Relaxed structures: Cs2Cu2ZrTe4

Biaxial strain was applied to Cs2Cu2ZrTe4 in the (001) plane. Positive strain is tensile. Indices refer to the conventional cell of the ordered crystal (C222). The atoms and the rest of the lattice relaxed, so that the only stress is the imposed one.

Cs2Cu2ZrTe4 (C222), relaxed in PBEsol (Quantum ESPRESSO):
{"group": "C222", "cell": {"a": 6.183, "b": 15.151, "c": 6.183}, "sites": [["Cs", "4k", 0.25, 0.25, 0.2466], ["Cu", "2a", 0, 0, 0], ["Cu", "2c", 0, 0.5, 0.5], ["Te", "8l", 0.239, 0.0981, 0.7389], ["Zr", "2b", 0, 0.5, 0]]}

Cs2Cu2ZrTe4 (C222), relaxed in WC (SIESTA):
{"group": "C222", "cell": {"a": 6.217, "b": 14.754, "c": 6.217}, "sites": [["Cs", "4k", 0.25, 0.25, 0.2462], ["Cu", "2a", 0, 0, 0], ["Cu", "2c", 0, 0.5, 0.5], ["Te", "8l", 0.2388, 0.1003, 0.7387], ["Zr", "2b", 0, 0.5, 0]]}

Cs2Cu2ZrTe4 (C222), -0.75% biaxial strain in the (001) plane, relaxed in HSE06 (VASP):
{"group": "C222", "cell": {"a": 6.288, "b": 15.4, "c": 6.366}, "sites": [["Cs", "4k", 0.25, 0.25, 0.2508], ["Cu", "2a", 0, 0, 0], ["Cu", "2c", 0, 0.5, 0.5], ["Te", "8l", 0.2452, 0.0969, 0.7459], ["Zr", "2b", 0, 0.5, 0]]}

Cs2Cu2ZrTe4 (C222), -0.75% biaxial strain in the (001) plane, relaxed in PBEsol (Quantum ESPRESSO):
{"group": "C222", "cell": {"a": 6.138, "b": 15.028, "c": 6.211}, "sites": [["Cs", "4k", 0.25, 0.25, 0.2466], ["Cu", "2a", 0, 0, 0], ["Cu", "2c", 0, 0.5, 0.5], ["Te", "8l", 0.2385, 0.0987, 0.7386], ["Zr", "2b", 0, 0.5, 0]]}

Cs2Cu2ZrTe4 (C222), -0.75% biaxial strain in the (001) plane, relaxed in r2SCAN (VASP):
{"group": "C222", "cell": {"a": 6.248, "b": 15.43, "c": 6.322}, "sites": [["Cs", "4k", 0.25, 0.25, 0.25], ["Cu", "2a", 0, 0, 0], ["Cu", "2c", 0, 0.5, 0.5], ["Te", "8l", 0.2419, 0.0964, 0.7424], ["Zr", "2b", 0, 0.5, 0]]}

Cs2Cu2ZrTe4 (C222), -0.75% biaxial strain in the (001) plane, relaxed in WC (SIESTA):
{"group": "C222", "cell": {"a": 6.171, "b": 14.643, "c": 6.247}, "sites": [["Cs", "4k", 0.25, 0.25, 0.2465], ["Cu", "2a", 0, 0, 0], ["Cu", "2c", 0, 0.5, 0.5], ["Te", "8l", 0.2382, 0.1007, 0.7384], ["Zr", "2b", 0, 0.5, 0]]}

Cs2Cu2ZrTe4 (C222), -1.5% biaxial strain in the (001) plane, relaxed in HSE06 (VASP):
{"group": "C222", "cell": {"a": 6.24, "b": 15.284, "c": 6.393}, "sites": [["Cs", "4k", 0.25, 0.25, 0.2511], ["Cu", "2a", 0, 0, 0], ["Cu", "2c", 0, 0.5, 0.5], ["Te", "8l", 0.2445, 0.0974, 0.7457], ["Zr", "2b", 0, 0.5, 0]]}

Cs2Cu2ZrTe4 (C222), -1.5% biaxial strain in the (001) plane, relaxed in PBEsol (Quantum ESPRESSO):
{"group": "C222", "cell": {"a": 6.091, "b": 14.914, "c": 6.238}, "sites": [["Cs", "4k", 0.25, 0.25, 0.2466], ["Cu", "2a", 0, 0, 0], ["Cu", "2c", 0, 0.5, 0.5], ["Te", "8l", 0.2379, 0.0992, 0.7383], ["Zr", "2b", 0, 0.5, 0]]}

Cs2Cu2ZrTe4 (C222), -1.5% biaxial strain in the (001) plane, relaxed in r2SCAN (VASP):
{"group": "C222", "cell": {"a": 6.201, "b": 15.314, "c": 6.35}, "sites": [["Cs", "4k", 0.25, 0.25, 0.2501], ["Cu", "2a", 0, 0, 0], ["Cu", "2c", 0, 0.5, 0.5], ["Te", "8l", 0.2414, 0.0969, 0.7422], ["Zr", "2b", 0, 0.5, 0]]}

Cs2Cu2ZrTe4 (C222), -1.5% biaxial strain in the (001) plane, relaxed in WC (SIESTA):
{"group": "C222", "cell": {"a": 6.124, "b": 14.533, "c": 6.277}, "sites": [["Cs", "4k", 0.25, 0.25, 0.2467], ["Cu", "2a", 0, 0, 0], ["Cu", "2c", 0, 0.5, 0.5], ["Te", "8l", 0.2377, 0.1012, 0.7381], ["Zr", "2b", 0, 0.5, 0]]}

Cs2Cu2ZrTe4 (C222), -2.25% biaxial strain in the (001) plane, relaxed in HSE06 (VASP):
{"group": "C222", "cell": {"a": 6.193, "b": 15.167, "c": 6.414}, "sites": [["Cs", "4k", 0.25, 0.25, 0.2514], ["Cu", "2a", 0, 0, 0], ["Cu", "2c", 0, 0.5, 0.5], ["Te", "8l", 0.2437, 0.098, 0.7453], ["Zr", "2b", 0, 0.5, 0]]}

Cs2Cu2ZrTe4 (C222), -2.25% biaxial strain in the (001) plane, relaxed in PBEsol (Quantum ESPRESSO):
{"group": "C222", "cell": {"a": 6.045, "b": 14.801, "c": 6.267}, "sites": [["Cs", "4k", 0.25, 0.25, 0.2466], ["Cu", "2a", 0, 0, 0], ["Cu", "2c", 0, 0.5, 0.5], ["Te", "8l", 0.2374, 0.0998, 0.738], ["Zr", "2b", 0, 0.5, 0]]}

Cs2Cu2ZrTe4 (C222), -2.25% biaxial strain in the (001) plane, relaxed in r2SCAN (VASP):
{"group": "C222", "cell": {"a": 6.154, "b": 15.197, "c": 6.377}, "sites": [["Cs", "4k", 0.25, 0.25, 0.2503], ["Cu", "2a", 0, 0, 0], ["Cu", "2c", 0, 0.5, 0.5], ["Te", "8l", 0.2408, 0.0974, 0.7419], ["Zr", "2b", 0, 0.5, 0]]}

Cs2Cu2ZrTe4 (C222), -2.25% biaxial strain in the (001) plane, relaxed in WC (SIESTA):
{"group": "C222", "cell": {"a": 6.078, "b": 14.422, "c": 6.305}, "sites": [["Cs", "4k", 0.25, 0.25, 0.2466], ["Cu", "2a", 0, 0, 0], ["Cu", "2c", 0, 0.5, 0.5], ["Te", "8l", 0.2371, 0.1017, 0.7376], ["Zr", "2b", 0, 0.5, 0]]}

Cs2Cu2ZrTe4 (C222), -2.25% biaxial strain in the (001) plane, other dimensions held, relaxed in HSE06 (VASP):
{"group": "C222", "cell": {"a": 6.193, "b": 15.167, "c": 6.339}, "sites": [["Cs", "4k", 0.25, 0.25, 0.2505], ["Cu", "2a", 0, 0, 0], ["Cu", "2c", 0, 0.5, 0.5], ["Te", "8l", 0.2432, 0.0984, 0.7442], ["Zr", "2b", 0, 0.5, 0]]}

Cs2Cu2ZrTe4 (C222), -2.25% biaxial strain in the (001) plane, other dimensions held, relaxed in PBEsol (Quantum ESPRESSO):
{"group": "C222", "cell": {"a": 6.045, "b": 14.801, "c": 6.183}, "sites": [["Cs", "4k", 0.25, 0.25, 0.2454], ["Cu", "2a", 0, 0, 0], ["Cu", "2c", 0, 0.5, 0.5], ["Te", "8l", 0.2367, 0.1003, 0.7369], ["Zr", "2b", 0, 0.5, 0]]}

Cs2Cu2ZrTe4 (C222), -2.25% biaxial strain in the (001) plane, other dimensions held, relaxed in r2SCAN (VASP):
{"group": "C222", "cell": {"a": 6.154, "b": 15.197, "c": 6.295}, "sites": [["Cs", "4k", 0.25, 0.25, 0.2491], ["Cu", "2a", 0, 0, 0], ["Cu", "2c", 0, 0.5, 0.5], ["Te", "8l", 0.2401, 0.0978, 0.7407], ["Zr", "2b", 0, 0.5, 0]]}

Cs2Cu2ZrTe4 (C222), -2.25% biaxial strain in the (001) plane, other dimensions held, relaxed in WC (SIESTA):
{"group": "C222", "cell": {"a": 6.078, "b": 14.422, "c": 6.218}, "sites": [["Cs", "4k", 0.25, 0.25, 0.2447], ["Cu", "2a", 0, 0, 0], ["Cu", "2c", 0, 0.5, 0.5], ["Te", "8l", 0.2363, 0.1021, 0.7363], ["Zr", "2b", 0, 0.5, 0]]}
